Relaxed structures from a DFT study of IrF6 adsorbed on Ir(111) precovered with 7.8 Si per nm²

They can include metastable forms and reference structures, such as a clean host or a free molecule. Learned potentials proposed many of the starting structures, and made any amorphous part.

A slab (F6Ir97Si8), relaxed in rev-vdW-DF2 with the first 64 atoms held:
111
Lattice="10.9144 0 0 -5.4572 9.4522 0 0 0 30" pbc="T T F"
Ir 1.364 0.788 6
Ir 4.093 0.788 6
Ir 6.822 0.788 6
Ir 9.55 0.788 6
Ir 0 3.151 6
Ir 2.729 3.151 6
Ir 5.457 3.151 6
Ir 8.186 3.151 6
Ir -1.364 5.514 6
Ir 1.364 5.514 6
Ir 4.093 5.514 6
Ir 6.822 5.514 6
Ir -2.729 7.877 6
Ir 0 7.877 6
Ir 2.729 7.877 6
Ir 5.457 7.877 6
Ir 0 0 8.228
Ir 2.729 0 8.228
Ir 5.457 0 8.228
Ir 8.186 0 8.228
Ir -1.364 2.363 8.228
Ir 1.364 2.363 8.228
Ir 4.093 2.363 8.228
Ir 6.822 2.363 8.228
Ir -2.729 4.726 8.228
Ir 0 4.726 8.228
Ir 2.729 4.726 8.228
Ir 5.457 4.726 8.228
Ir -4.093 7.089 8.228
Ir -1.364 7.089 8.228
Ir 1.364 7.089 8.228
Ir 4.093 7.089 8.228
Ir 0 1.575 10.456
Ir 2.729 1.575 10.456
Ir 5.457 1.575 10.456
Ir 8.186 1.575 10.456
Ir -1.364 3.938 10.456
Ir 1.364 3.938 10.456
Ir 4.093 3.938 10.456
Ir 6.822 3.938 10.456
Ir -2.729 6.301 10.456
Ir 0 6.301 10.456
Ir 2.729 6.301 10.456
Ir 5.457 6.301 10.456
Ir -4.093 8.665 10.456
Ir -1.364 8.665 10.456
Ir 1.364 8.665 10.456
Ir 4.093 8.665 10.456
Ir 1.364 0.788 12.684
Ir 4.093 0.788 12.684
Ir 6.822 0.788 12.684
Ir 9.55 0.788 12.684
Ir 0 3.151 12.684
Ir 2.729 3.151 12.684
Ir 5.457 3.151 12.684
Ir 8.186 3.151 12.684
Ir -1.364 5.514 12.684
Ir 1.364 5.514 12.684
Ir 4.093 5.514 12.684
Ir 6.822 5.514 12.684
Ir -2.729 7.877 12.684
Ir 0 7.877 12.684
Ir 2.729 7.877 12.684
Ir 5.457 7.877 12.684
Ir 0.005 0.003 14.899
Ir -1.351 2.347 14.891
Ir 1.394 2.353 14.921
Ir 4.098 2.353 14.903
Ir 6.822 2.366 14.888
Ir 0.002 4.721 14.875
Ir 2.729 4.71 14.9
Ir 5.45 4.722 14.907
Ir 8.179 4.718 14.902
Ir -4.093 7.1 14.895
Ir -1.358 7.087 14.897
Ir 1.37 7.098 14.876
Ir 4.109 7.08 14.893
Ir -2.731 9.447 14.917
Ir 2.73 9.441 14.888
Ir -0.008 9.451 14.895
Ir 5.515 1.54 17.108
Ir 0.011 1.583 17.144
Ir 8.165 1.569 17.15
Ir -1.334 3.94 17.143
Ir 1.341 3.942 17.132
Ir 6.812 3.936 17.139
Ir 0.058 6.274 17.096
Ir 2.71 6.316 17.139
Ir 5.498 6.299 17.128
Ir 1.349 8.658 17.127
Ir 4.118 3.965 17.217
Ir -2.747 6.305 17.161
Ir -1.334 8.644 17.159
Ir -4.112 8.663 17.158
Ir 4.12 8.656 17.19
Ir 2.702 1.535 17.334
Si 4.289 2.329 18.852
Si -1.189 7.026 18.932
Si -1.349 2.358 18.984
Si 8.118 4.699 18.996
Si 2.585 4.786 18.997
Si 4.2 7.005 18.997
Si 2.631 9.405 18.996
Si 1.905 0.263 19.169
F 0.787 0.938 20.254
F -2.972 8.509 20.273
F 4.328 2.236 20.479
Ir 2.696 0.906 21.492
F 4.335 0.443 22.32
F 2.533 2.596 22.335
F -3.961 9.345 22.521

A slab (F6Ir97Si8), relaxed in rev-vdW-DF2 with the first 64 atoms held:
111
Lattice="10.9144 0 0 -5.4572 9.4522 0 0 0 30" pbc="T T F"
Ir 1.364 0.788 6
Ir 4.093 0.788 6
Ir 6.822 0.788 6
Ir 9.55 0.788 6
Ir 0 3.151 6
Ir 2.729 3.151 6
Ir 5.457 3.151 6
Ir 8.186 3.151 6
Ir -1.364 5.514 6
Ir 1.364 5.514 6
Ir 4.093 5.514 6
Ir 6.822 5.514 6
Ir -2.729 7.877 6
Ir 0 7.877 6
Ir 2.729 7.877 6
Ir 5.457 7.877 6
Ir 0 0 8.228
Ir 2.729 0 8.228
Ir 5.457 0 8.228
Ir 8.186 0 8.228
Ir -1.364 2.363 8.228
Ir 1.364 2.363 8.228
Ir 4.093 2.363 8.228
Ir 6.822 2.363 8.228
Ir -2.729 4.726 8.228
Ir 0 4.726 8.228
Ir 2.729 4.726 8.228
Ir 5.457 4.726 8.228
Ir -4.093 7.089 8.228
Ir -1.364 7.089 8.228
Ir 1.364 7.089 8.228
Ir 4.093 7.089 8.228
Ir 0 1.575 10.456
Ir 2.729 1.575 10.456
Ir 5.457 1.575 10.456
Ir 8.186 1.575 10.456
Ir -1.364 3.938 10.456
Ir 1.364 3.938 10.456
Ir 4.093 3.938 10.456
Ir 6.822 3.938 10.456
Ir -2.729 6.301 10.456
Ir 0 6.301 10.456
Ir 2.729 6.301 10.456
Ir 5.457 6.301 10.456
Ir -4.093 8.665 10.456
Ir -1.364 8.665 10.456
Ir 1.364 8.665 10.456
Ir 4.093 8.665 10.456
Ir 1.364 0.788 12.684
Ir 4.093 0.788 12.684
Ir 6.822 0.788 12.684
Ir 9.55 0.788 12.684
Ir 0 3.151 12.684
Ir 2.729 3.151 12.684
Ir 5.457 3.151 12.684
Ir 8.186 3.151 12.684
Ir -1.364 5.514 12.684
Ir 1.364 5.514 12.684
Ir 4.093 5.514 12.684
Ir 6.822 5.514 12.684
Ir -2.729 7.877 12.684
Ir 0 7.877 12.684
Ir 2.729 7.877 12.684
Ir 5.457 7.877 12.684
Ir 0.005 0.003 14.898
Ir -1.351 2.347 14.891
Ir 1.394 2.353 14.921
Ir 4.098 2.353 14.903
Ir 6.822 2.366 14.888
Ir 0.002 4.72 14.875
Ir 2.73 4.71 14.901
Ir 5.45 4.722 14.907
Ir 8.179 4.718 14.902
Ir -4.093 7.1 14.894
Ir -1.358 7.086 14.897
Ir 1.37 7.097 14.876
Ir 4.109 7.08 14.893
Ir -2.731 9.447 14.916
Ir 2.73 9.441 14.888
Ir -0.008 9.451 14.895
Ir 5.515 1.54 17.108
Ir 0.011 1.583 17.144
Ir 8.165 1.569 17.15
Ir -1.333 3.94 17.144
Ir 1.341 3.942 17.132
Ir 6.813 3.936 17.139
Ir 0.058 6.274 17.096
Ir 2.711 6.315 17.139
Ir 5.498 6.298 17.128
Ir 1.349 8.658 17.127
Ir 4.118 3.965 17.218
Ir -2.747 6.305 17.161
Ir -1.335 8.644 17.16
Ir -4.112 8.662 17.157
Ir 4.12 8.656 17.19
Ir 2.701 1.535 17.333
Si 4.288 2.328 18.852
Si -1.189 7.027 18.933
Si -1.349 2.357 18.984
Si 8.118 4.699 18.996
Si 2.585 4.785 18.997
Si 4.2 7.004 18.997
Si 2.631 9.405 18.997
Si 1.906 0.26 19.168
F 0.79 0.942 20.254
F -2.983 8.501 20.272
F 4.328 2.228 20.477
Ir 2.695 0.895 21.489
F 4.332 0.43 22.319
F 2.542 2.583 22.338
F -3.965 9.338 22.519

A slab (F6Ir97Si8), relaxed in rev-vdW-DF2 with the first 64 atoms held:
111
Lattice="10.9144 0 0 -5.4572 9.4522 0 0 0 30" pbc="T T F"
Ir 1.364 0.788 6
Ir 4.093 0.788 6
Ir 6.822 0.788 6
Ir 9.55 0.788 6
Ir 0 3.151 6
Ir 2.729 3.151 6
Ir 5.457 3.151 6
Ir 8.186 3.151 6
Ir -1.364 5.514 6
Ir 1.364 5.514 6
Ir 4.093 5.514 6
Ir 6.822 5.514 6
Ir -2.729 7.877 6
Ir 0 7.877 6
Ir 2.729 7.877 6
Ir 5.457 7.877 6
Ir 0 0 8.228
Ir 2.729 0 8.228
Ir 5.457 0 8.228
Ir 8.186 0 8.228
Ir -1.364 2.363 8.228
Ir 1.364 2.363 8.228
Ir 4.093 2.363 8.228
Ir 6.822 2.363 8.228
Ir -2.729 4.726 8.228
Ir 0 4.726 8.228
Ir 2.729 4.726 8.228
Ir 5.457 4.726 8.228
Ir -4.093 7.089 8.228
Ir -1.364 7.089 8.228
Ir 1.364 7.089 8.228
Ir 4.093 7.089 8.228
Ir 0 1.575 10.456
Ir 2.729 1.575 10.456
Ir 5.457 1.575 10.456
Ir 8.186 1.575 10.456
Ir -1.364 3.938 10.456
Ir 1.364 3.938 10.456
Ir 4.093 3.938 10.456
Ir 6.822 3.938 10.456
Ir -2.729 6.301 10.456
Ir 0 6.301 10.456
Ir 2.729 6.301 10.456
Ir 5.457 6.301 10.456
Ir -4.093 8.665 10.456
Ir -1.364 8.665 10.456
Ir 1.364 8.665 10.456
Ir 4.093 8.665 10.456
Ir 1.364 0.788 12.684
Ir 4.093 0.788 12.684
Ir 6.822 0.788 12.684
Ir 9.55 0.788 12.684
Ir 0 3.151 12.684
Ir 2.729 3.151 12.684
Ir 5.457 3.151 12.684
Ir 8.186 3.151 12.684
Ir -1.364 5.514 12.684
Ir 1.364 5.514 12.684
Ir 4.093 5.514 12.684
Ir 6.822 5.514 12.684
Ir -2.729 7.877 12.684
Ir 0 7.877 12.684
Ir 2.729 7.877 12.684
Ir 5.457 7.877 12.684
Ir -1.354 2.354 14.899
Ir 1.368 2.371 14.875
Ir 4.111 2.353 14.884
Ir 6.83 2.365 14.881
Ir -0.019 4.723 14.907
Ir 2.727 4.718 14.892
Ir 5.459 4.73 14.885
Ir 8.184 4.714 14.899
Ir -4.063 7.085 14.914
Ir -1.356 7.08 14.909
Ir 1.37 7.098 14.877
Ir 4.109 7.074 14.897
Ir -5.45 9.445 14.894
Ir -2.718 9.437 14.908
Ir -0.008 9.447 14.911
Ir 2.726 9.441 14.904
Ir 0.048 1.555 17.118
Ir 2.714 1.607 17.108
Ir 5.492 1.569 17.125
Ir 1.349 3.941 17.128
Ir 6.795 3.915 17.097
Ir 0.041 6.298 17.068
Ir 5.486 6.291 17.134
Ir -4.107 8.666 17.137
Ir 1.357 8.654 17.148
Ir 8.162 1.557 17.152
Ir 4.129 3.933 17.176
Ir 2.704 6.297 17.166
Ir 4.132 8.649 17.174
Ir -1.323 3.893 17.261
Ir -2.745 6.294 17.254
Ir -1.327 8.673 17.325
Si 8.048 4.645 18.933
Si 2.531 0.178 18.988
Si -1.22 2.145 19.006
Si 4.204 2.295 18.994
Si 2.64 4.67 18.994
Si -1.336 7.035 18.997
Si 4.191 7.01 19
Si 2.674 9.391 19.01
F -0.36 5.948 19.906
F 7.182 4.376 20.343
F -2.106 7.421 20.494
Ir -1.962 5.332 21.297
F -1.548 3.489 21.66
F -0.588 6.093 22.327
F 7.654 5.212 22.654

A slab (F6Ir97Si8), relaxed in rev-vdW-DF2 with the first 64 atoms held:
111
Lattice="10.9144 0 0 -5.4572 9.4522 0 0 0 30" pbc="T T F"
Ir 1.364 0.788 6
Ir 4.093 0.788 6
Ir 6.822 0.788 6
Ir 9.55 0.788 6
Ir 0 3.151 6
Ir 2.729 3.151 6
Ir 5.457 3.151 6
Ir 8.186 3.151 6
Ir -1.364 5.514 6
Ir 1.364 5.514 6
Ir 4.093 5.514 6
Ir 6.822 5.514 6
Ir -2.729 7.877 6
Ir 0 7.877 6
Ir 2.729 7.877 6
Ir 5.457 7.877 6
Ir 0 0 8.228
Ir 2.729 0 8.228
Ir 5.457 0 8.228
Ir 8.186 0 8.228
Ir -1.364 2.363 8.228
Ir 1.364 2.363 8.228
Ir 4.093 2.363 8.228
Ir 6.822 2.363 8.228
Ir -2.729 4.726 8.228
Ir 0 4.726 8.228
Ir 2.729 4.726 8.228
Ir 5.457 4.726 8.228
Ir -4.093 7.089 8.228
Ir -1.364 7.089 8.228
Ir 1.364 7.089 8.228
Ir 4.093 7.089 8.228
Ir 0 1.575 10.456
Ir 2.729 1.575 10.456
Ir 5.457 1.575 10.456
Ir 8.186 1.575 10.456
Ir -1.364 3.938 10.456
Ir 1.364 3.938 10.456
Ir 4.093 3.938 10.456
Ir 6.822 3.938 10.456
Ir -2.729 6.301 10.456
Ir 0 6.301 10.456
Ir 2.729 6.301 10.456
Ir 5.457 6.301 10.456
Ir -4.093 8.665 10.456
Ir -1.364 8.665 10.456
Ir 1.364 8.665 10.456
Ir 4.093 8.665 10.456
Ir 1.364 0.788 12.684
Ir 4.093 0.788 12.684
Ir 6.822 0.788 12.684
Ir 9.55 0.788 12.684
Ir 0 3.151 12.684
Ir 2.729 3.151 12.684
Ir 5.457 3.151 12.684
Ir 8.186 3.151 12.684
Ir -1.364 5.514 12.684
Ir 1.364 5.514 12.684
Ir 4.093 5.514 12.684
Ir 6.822 5.514 12.684
Ir -2.729 7.877 12.684
Ir 0 7.877 12.684
Ir 2.729 7.877 12.684
Ir 5.457 7.877 12.684
Ir 0 0.007 14.897
Ir 5.447 0.005 14.892
Ir -1.361 2.357 14.903
Ir 1.36 2.366 14.885
Ir 4.106 2.351 14.896
Ir 6.833 2.359 14.914
Ir 0.003 4.735 14.882
Ir 2.731 4.717 14.894
Ir 5.47 4.732 14.903
Ir 8.182 4.728 14.91
Ir -4.063 7.083 14.927
Ir -1.372 7.076 14.901
Ir 1.373 7.086 14.875
Ir 4.109 7.079 14.902
Ir -2.73 9.436 14.903
Ir 2.725 9.448 14.903
Ir 0.036 1.572 17.144
Ir 2.702 1.586 17.139
Ir 5.48 1.558 17.137
Ir 1.358 3.937 17.123
Ir 6.825 3.928 17.12
Ir -1.336 3.971 17.071
Ir 0.023 6.311 17.107
Ir 1.319 8.637 17.099
Ir -4.125 8.657 17.144
Ir 8.154 1.555 17.249
Ir 4.13 3.926 17.173
Ir 2.707 6.296 17.154
Ir 5.5 6.296 17.154
Ir -1.346 8.639 17.152
Ir 4.125 8.653 17.152
Ir -2.728 6.268 17.607
Si -1.315 2.478 18.874
Si -2.774 9.412 18.943
Si 4.169 2.27 18.996
Si 2.672 4.659 18.988
Si 4.142 7.054 18.993
Si 2.55 9.278 18.983
Si 7.328 4.734 19.249
Si -0.969 6.513 19.162
F 6.074 5.04 20.221
F -0.516 5.202 20.16
F -0.77 7.619 20.306
F 9.744 1.882 20.473
Ir -2.065 3.857 20.832
F -2.613 5.578 21.492
F 7.577 2.747 21.702

A slab (F6Ir97Si8), relaxed in rev-vdW-DF2 with the first 64 atoms held:
111
Lattice="10.9144 0 0 -5.4572 9.4522 0 0 0 30" pbc="T T F"
Ir 1.364 0.788 6
Ir 4.093 0.788 6
Ir 6.822 0.788 6
Ir 9.55 0.788 6
Ir 0 3.151 6
Ir 2.729 3.151 6
Ir 5.457 3.151 6
Ir 8.186 3.151 6
Ir -1.364 5.514 6
Ir 1.364 5.514 6
Ir 4.093 5.514 6
Ir 6.822 5.514 6
Ir -2.729 7.877 6
Ir 0 7.877 6
Ir 2.729 7.877 6
Ir 5.457 7.877 6
Ir 0 0 8.228
Ir 2.729 0 8.228
Ir 5.457 0 8.228
Ir 8.186 0 8.228
Ir -1.364 2.363 8.228
Ir 1.364 2.363 8.228
Ir 4.093 2.363 8.228
Ir 6.822 2.363 8.228
Ir -2.729 4.726 8.228
Ir 0 4.726 8.228
Ir 2.729 4.726 8.228
Ir 5.457 4.726 8.228
Ir -4.093 7.089 8.228
Ir -1.364 7.089 8.228
Ir 1.364 7.089 8.228
Ir 4.093 7.089 8.228
Ir 0 1.575 10.456
Ir 2.729 1.575 10.456
Ir 5.457 1.575 10.456
Ir 8.186 1.575 10.456
Ir -1.364 3.938 10.456
Ir 1.364 3.938 10.456
Ir 4.093 3.938 10.456
Ir 6.822 3.938 10.456
Ir -2.729 6.301 10.456
Ir 0 6.301 10.456
Ir 2.729 6.301 10.456
Ir 5.457 6.301 10.456
Ir -4.093 8.665 10.456
Ir -1.364 8.665 10.456
Ir 1.364 8.665 10.456
Ir 4.093 8.665 10.456
Ir 1.364 0.788 12.684
Ir 4.093 0.788 12.684
Ir 6.822 0.788 12.684
Ir 9.55 0.788 12.684
Ir 0 3.151 12.684
Ir 2.729 3.151 12.684
Ir 5.457 3.151 12.684
Ir 8.186 3.151 12.684
Ir -1.364 5.514 12.684
Ir 1.364 5.514 12.684
Ir 4.093 5.514 12.684
Ir 6.822 5.514 12.684
Ir -2.729 7.877 12.684
Ir 0 7.877 12.684
Ir 2.729 7.877 12.684
Ir 5.457 7.877 12.684
Ir 5.456 0.007 14.888
Ir -1.362 2.359 14.902
Ir 1.363 2.37 14.87
Ir 4.11 2.357 14.896
Ir 6.839 2.351 14.903
Ir -2.723 4.725 14.926
Ir -0.003 4.736 14.895
Ir 2.733 4.718 14.892
Ir 5.473 4.726 14.915
Ir -4.079 7.079 14.927
Ir -1.361 7.078 14.893
Ir 1.364 7.08 14.884
Ir 4.096 7.073 14.897
Ir -2.726 9.439 14.897
Ir 2.724 9.443 14.904
Ir 5.453 9.449 14.874
Ir 0.039 1.561 17.052
Ir 2.701 1.595 17.134
Ir 5.493 1.559 17.129
Ir 1.355 3.929 17.124
Ir 6.83 3.912 17.12
Ir 0.021 6.295 17.145
Ir 2.708 6.305 17.136
Ir 1.323 8.643 17.109
Ir -4.122 8.683 17.129
Ir -1.335 8.653 17.136
Ir 4.124 8.658 17.139
Ir -1.318 3.918 17.163
Ir 4.119 3.919 17.193
Ir 8.186 1.55 17.288
Ir -2.695 6.306 17.294
Ir 5.482 6.326 17.282
Si -2.775 9.43 18.934
Si 4.175 2.242 18.993
Si 9.35 2.586 19.035
Si 2.634 4.68 18.989
Si 6.726 5.303 18.966
Si 4.001 7.113 19.045
Si 2.547 9.284 19.006
Si -1.134 6.428 19.151
F -0.461 1.939 20.021
F -0.774 7.636 20.161
F 8.392 3.151 20.335
F -0.779 5.239 20.446
F 5.975 5.146 20.614
Ir -2.83 5.23 20.768
F -3.144 7.002 21.446

A slab (Ir96Si8), relaxed in rev-vdW-DF2 with the first 64 atoms held:
104
Lattice="10.9144 0 0 -5.4572 9.4522 0 0 0 30" pbc="T T F"
Ir 1.364 0.788 6
Ir 4.093 0.788 6
Ir 6.822 0.788 6
Ir 9.55 0.788 6
Ir 0 3.151 6
Ir 2.729 3.151 6
Ir 5.457 3.151 6
Ir 8.186 3.151 6
Ir -1.364 5.514 6
Ir 1.364 5.514 6
Ir 4.093 5.514 6
Ir 6.822 5.514 6
Ir -2.729 7.877 6
Ir 0 7.877 6
Ir 2.729 7.877 6
Ir 5.457 7.877 6
Ir 0 0 8.228
Ir 2.729 0 8.228
Ir 5.457 0 8.228
Ir 8.186 0 8.228
Ir -1.364 2.363 8.228
Ir 1.364 2.363 8.228
Ir 4.093 2.363 8.228
Ir 6.822 2.363 8.228
Ir -2.729 4.726 8.228
Ir 0 4.726 8.228
Ir 2.729 4.726 8.228
Ir 5.457 4.726 8.228
Ir -4.093 7.089 8.228
Ir -1.364 7.089 8.228
Ir 1.364 7.089 8.228
Ir 4.093 7.089 8.228
Ir 0 1.575 10.456
Ir 2.729 1.575 10.456
Ir 5.457 1.575 10.456
Ir 8.186 1.575 10.456
Ir -1.364 3.938 10.456
Ir 1.364 3.938 10.456
Ir 4.093 3.938 10.456
Ir 6.822 3.938 10.456
Ir -2.729 6.301 10.456
Ir 0 6.301 10.456
Ir 2.729 6.301 10.456
Ir 5.457 6.301 10.456
Ir -4.093 8.665 10.456
Ir -1.364 8.665 10.456
Ir 1.364 8.665 10.456
Ir 4.093 8.665 10.456
Ir 1.364 0.788 12.684
Ir 4.093 0.788 12.684
Ir 6.822 0.788 12.684
Ir 9.55 0.788 12.684
Ir 0 3.151 12.684
Ir 2.729 3.151 12.684
Ir 5.457 3.151 12.684
Ir 8.186 3.151 12.684
Ir -1.364 5.514 12.684
Ir 1.364 5.514 12.684
Ir 4.093 5.514 12.684
Ir 6.822 5.514 12.684
Ir -2.729 7.877 12.684
Ir 0 7.877 12.684
Ir 2.729 7.877 12.684
Ir 5.457 7.877 12.684
Ir 0.009 -0.001 14.914
Ir 1.374 2.361 14.914
Ir 4.109 2.358 14.882
Ir 6.827 2.362 14.887
Ir 9.548 2.353 14.887
Ir -0.001 4.723 14.881
Ir 2.726 4.715 14.898
Ir 5.461 4.725 14.889
Ir 8.19 4.717 14.901
Ir -1.354 7.079 14.901
Ir 1.371 7.093 14.892
Ir 4.105 7.077 14.902
Ir 6.824 7.076 14.867
Ir -2.733 9.444 14.902
Ir -0.001 9.448 14.893
Ir 2.73 9.441 14.892
Ir 5.485 1.563 17.133
Ir 6.807 3.933 17.127
Ir 1.349 3.952 17.133
Ir 0.048 6.283 17.126
Ir 5.503 6.295 17.125
Ir -4.079 8.661 17.131
Ir -1.341 8.669 17.141
Ir 1.348 8.665 17.135
Ir 0.04 1.573 17.217
Ir 2.734 1.551 17.192
Ir 8.17 1.577 17.157
Ir -1.325 3.927 17.161
Ir 4.132 3.934 17.163
Ir -2.744 6.313 17.171
Ir 2.714 6.301 17.173
Ir 4.12 8.649 17.18
Si -1.23 7.121 18.945
Si 1.418 0.649 19.029
Si 4.208 2.308 18.992
Si 9.541 2.346 19.037
Si 2.663 4.669 18.995
Si 8.09 4.695 18.986
Si 4.209 7.005 18.996
Si 2.648 9.398 18.995
